Relaxed structures: Fm-3m Cu(100) on Fm-3m LiF(100)

5 cells of Cu(100) on 4 of LiF(100), with [031] along [011]; the film is strained by −0.6% and −0.6% in the plane and +0.9% along its normal. The learned potential PET-MAD placed the film on the substrate, for up to three pairs of terminations. DFT then relaxed up to 6 Å on each side of the interface, with the rest of the substrate held and the rest of the film rigid, and the same atoms of each slab alone.

The interface (Cu35F36Li36), relaxed in r2SCAN+rVV10:
107
Lattice="5.6093 0 0 0 5.6093 0 0 0 43.2" pbc="T T F"
F 1.407 1.402 7.051
F 4.212 1.402 7.051
Li 0.002 2.803 7.133
Li 2.806 2.803 7.133
F 1.407 4.207 7.051
F 4.212 4.207 7.051
Li 0.002 5.607 7.133
Li 2.806 5.607 7.133
F 0.003 0 9.077
F 2.807 0 9.077
Li 1.407 1.404 9.066
Li 4.211 1.404 9.066
F 0.003 2.804 9.077
F 2.807 2.804 9.077
Li 1.407 4.209 9.066
Li 4.211 4.209 9.066
Li 0 0 11.066
Li 2.805 0 11.066
F 1.402 1.402 11.066
F 4.207 1.402 11.066
Li 0 2.805 11.066
Li 2.805 2.805 11.066
F 1.402 4.207 11.066
F 4.207 4.207 11.066
F 0 0 13.049
F 2.805 0 13.049
Li 1.402 1.402 13.049
Li 4.207 1.402 13.049
F 0 2.805 13.049
F 2.805 2.805 13.049
Li 1.402 4.207 13.049
Li 4.207 4.207 13.049
Li 0 0 15.033
Li 2.805 0 15.033
F 1.402 1.402 15.033
F 4.207 1.402 15.033
Li 0 2.805 15.033
Li 2.805 2.805 15.033
F 1.402 4.207 15.033
F 4.207 4.207 15.033
F 0 0 17.016
F 2.805 0 17.016
Li 1.402 1.402 17.016
Li 4.207 1.402 17.016
F 0 2.805 17.016
F 2.805 2.805 17.016
Li 1.402 4.207 17.016
Li 4.207 4.207 17.016
F 1.403 1.402 19.005
F 4.207 1.402 19.008
Li 0.001 2.805 19.004
Li 2.804 2.805 19.004
F 1.403 4.207 19.006
F 4.207 4.207 19.005
Li 0 5.608 19.003
Li 2.804 5.608 19.004
Li 1.402 1.401 20.995
Li 4.207 1.401 20.994
F 0.007 2.808 20.99
F 2.801 2.81 20.99
Li 1.404 4.207 20.991
Li 4.208 4.207 20.995
F 0.005 5.603 20.99
F 2.799 5.605 20.99
Li 2.796 0.017 22.96
F 1.399 1.4 22.983
F 4.204 1.401 22.964
Li 0.011 2.787 22.955
Li 2.822 2.814 22.955
F 1.409 4.207 23.049
F 4.213 4.207 22.981
Li 5.594 5.598 22.96
Cu 1.515 4.255 25.706
Cu 0.402 0.914 25.793
Cu 2.645 1.999 25.809
Cu 4.865 3.139 25.806
Cu 3.78 5.382 25.798
Cu 2.078 0.319 27.525
Cu 4.327 1.454 27.542
Cu 0.96 2.589 27.527
Cu 3.187 3.703 27.527
Cu 5.459 4.821 27.525
Cu 0.401 0.896 29.326
Cu 2.639 2.014 29.325
Cu 4.883 3.141 29.325
Cu 1.519 4.26 29.334
Cu 3.765 5.38 29.326
Cu 2.08 0.334 31.126
Cu 4.324 1.455 31.126
Cu 0.958 2.577 31.126
Cu 3.202 3.699 31.126
Cu 5.446 4.821 31.126
Cu 0.398 0.896 32.896
Cu 2.641 2.018 32.896
Cu 4.885 3.139 32.896
Cu 1.519 4.261 32.896
Cu 3.763 5.383 32.896
Cu 2.078 0.333 34.687
Cu 4.322 1.455 34.687
Cu 0.956 2.577 34.687
Cu 3.2 3.699 34.687
Cu 5.444 4.821 34.687
Cu 0.395 0.894 36.419
Cu 2.638 2.016 36.419
Cu 4.882 3.138 36.419
Cu 1.516 4.26 36.419
Cu 3.76 5.382 36.419

The strained slab of Fm-3m Cu(100) alone (Cu35), relaxed in r2SCAN+rVV10:
35
Lattice="5.6093 0 0 0 5.6093 0 0 0 24" pbc="T T F"
Cu 0.397 0.896 6.672
Cu 2.641 2.018 6.672
Cu 4.885 3.14 6.672
Cu 1.519 4.261 6.672
Cu 3.763 5.384 6.672
Cu 2.08 0.335 8.415
Cu 4.324 1.457 8.415
Cu 0.959 2.579 8.415
Cu 3.202 3.701 8.415
Cu 5.446 4.822 8.415
Cu 0.398 0.896 10.209
Cu 2.642 2.018 10.209
Cu 4.886 3.14 10.209
Cu 1.52 4.261 10.209
Cu 3.764 5.383 10.209
Cu 2.081 0.335 12.001
Cu 4.325 1.457 12.001
Cu 0.959 2.579 12.001
Cu 3.203 3.7 12.001
Cu 5.447 4.822 12.001
Cu 0.399 0.897 13.77
Cu 2.642 2.019 13.77
Cu 4.886 3.141 13.77
Cu 1.52 4.263 13.77
Cu 3.764 5.384 13.77
Cu 2.079 0.334 15.561
Cu 4.323 1.456 15.561
Cu 0.958 2.578 15.561
Cu 3.201 3.7 15.561
Cu 5.445 4.822 15.561
Cu 0.396 0.895 17.294
Cu 2.64 2.017 17.294
Cu 4.883 3.139 17.294
Cu 1.518 4.261 17.294
Cu 3.761 5.383 17.294
